Relaxed crystal structures

LaFe2Ge2 (I4/mmm), relaxed in PBEsol:
{"group": "I4/mmm", "cell": {"a": 4.082, "c": 10}, "sites": [["La", "2a", 0, 0, 0], ["Fe", "4d", 0, 0.5, 0.25], ["Ge", "4e", 0, 0, 0.3602]]}

UWSi (Pnma), relaxed in r2SCAN:
{"group": "Pnma", "cell": {"a": 7.641, "b": 3.455, "c": 7.941}, "sites": [["U", "4c", 0.0174, 0.25, 0.1272], ["W", "4c", 0.1234, 0.25, 0.5718], ["Si", "4c", 0.2908, 0.25, 0.8563]]}
